Relaxed structures from a DFT study of one Bi atom on free-standing monolayer h-BN with a divacancy

They can include metastable forms and reference structures, such as a clean host or a free molecule. Learned potentials proposed many of the starting structures, and made any amorphous part.

A slab (B35BiN35, net moment 1 μB), relaxed in r2SCAN+rVV10:
71
Lattice="14.9964 0 0 -7.4982 12.9873 0 0 0 14" pbc="T T F"
N 1.868 6.145 6.018
N 4.374 6.132 6.004
B 3.119 6.857 6
N 3.11 8.296 6.022
N 3.131 3.981 6.086
N 5.632 3.966 6.114
B 1.875 4.708 6.089
B 4.383 4.693 6.054
N 6.878 6.125 6.129
B 5.624 6.844 6.066
B 0.613 6.863 6.087
N 0.608 8.306 6.098
N 5.615 8.283 6.104
B 1.861 9.024 6.085
B 4.358 9.008 6.099
B 5.638 2.527 6.199
B 3.144 2.554 6.239
N 0.633 4.006 6.222
B 6.886 4.682 6.158
N -0.636 6.146 6.176
B 8.127 6.84 6.223
B -1.884 6.862 6.241
B -0.64 9.027 6.197
N 4.345 10.434 6.231
N -0.645 10.47 6.242
N 1.857 10.463 6.168
B 0.612 11.187 6.227
B 6.876 0.363 6.284
N 4.381 1.811 6.262
N 6.883 1.804 6.254
B 8.142 2.519 6.301
N 8.133 3.961 6.259
B -0.63 4.703 6.272
B 9.387 4.675 6.315
N -3.127 6.133 6.301
N 9.377 6.123 6.28
B 10.621 6.85 6.309
N -1.892 8.31 6.253
N 8.119 8.286 6.291
B 6.858 8.985 6.262
B -1.89 11.191 6.339
B 3.109 11.18 6.27
N -1.882 12.633 6.333
N 0.623 12.627 6.278
B 4.378 0.376 6.394
B 9.381 0.355 6.364
N 9.388 1.798 6.409
N 1.897 1.855 6.448
N -1.867 3.974 6.424
N 10.634 3.957 6.42
B 11.88 4.685 6.378
N -4.384 8.299 6.358
B -3.139 9.027 6.352
B 9.361 9.006 6.418
N -3.151 10.477 6.426
N 3.123 12.616 6.418
B 10.652 2.507 6.514
B 0.63 2.596 6.51
N 6.839 10.415 6.468
B 5.563 11.141 6.525
N -5.647 10.455 6.623
B -4.393 11.194 6.58
N -4.38 12.65 6.609
B 11.884 0.324 6.688
N 11.896 1.789 6.708
B 13.159 2.531 6.686
B 1.952 0.474 6.753
B 8.064 11.059 6.767
N -0.555 1.935 6.869
N 5.542 12.5 6.882
Bi 14.864 0.081 8

A slab (B35BiN35, net moment 1 μB), relaxed in r2SCAN+rVV10:
71
Lattice="14.9964 0 0 -7.4982 12.9873 0 0 0 14" pbc="T T F"
N 1.883 6.118 5.933
B 0.633 6.841 5.944
B 3.132 6.849 5.945
N 0.639 8.288 5.932
N 3.14 8.296 5.936
B 1.889 9.017 5.95
N 3.107 3.924 6.031
B 1.872 4.67 5.988
B 4.362 4.67 6.03
N -0.619 6.119 6
N 4.381 6.128 5.993
B -1.867 6.841 6.019
B 5.634 6.873 6.028
N -1.86 8.285 5.986
N 5.653 8.333 6.03
B -3.107 9.004 6.024
B -0.61 9.009 5.966
B 4.388 9.03 5.991
N -3.096 10.444 6.038
N -0.608 10.454 5.995
N 1.888 10.462 6.012
B -1.854 11.174 6.033
B 0.639 11.182 6.033
B 1.806 0.198 6.141
B 4.368 0.343 6.097
B 6.874 0.356 6.1
N 4.355 1.781 6.087
N 6.867 1.8 6.131
B 3.08 2.46 6.087
B 5.611 2.515 6.096
N 0.626 3.954 6.064
N 5.616 3.96 6.08
B -0.626 4.676 6.107
B 6.868 4.692 6.107
N -3.123 6.129 6.083
N 6.876 6.141 6.075
N 9.372 6.138 6.117
B 8.125 6.869 6.085
B 10.626 6.854 6.083
N -4.366 8.3 6.057
N 8.133 8.323 6.076
B 9.384 9.031 6.085
B 6.907 9.088 6.082
N -5.597 10.479 6.113
N 4.386 10.466 6.071
B -4.332 11.158 6.085
B 3.134 11.189 6.118
B 8.229 11.322 6.138
N -4.377 12.593 6.12
N -1.874 12.616 6.072
N 0.627 12.625 6.1
B 9.372 0.362 6.215
N 1.81 1.695 6.173
B 8.12 2.525 6.197
N 8.117 3.971 6.176
B 9.371 4.691 6.189
B 11.869 4.688 6.201
N 6.934 10.571 6.171
N 9.37 1.806 6.291
B 0.612 2.527 6.335
N -1.881 3.97 6.254
N 10.619 3.968 6.282
B 5.615 11.192 6.338
N 3.119 12.629 6.265
B 10.626 2.522 6.403
B 11.85 0.342 6.591
N 11.87 1.805 6.628
B 13.127 2.553 6.586
N -0.589 1.959 6.825
N 5.508 12.518 6.827
Bi 14.579 0.242 8.068
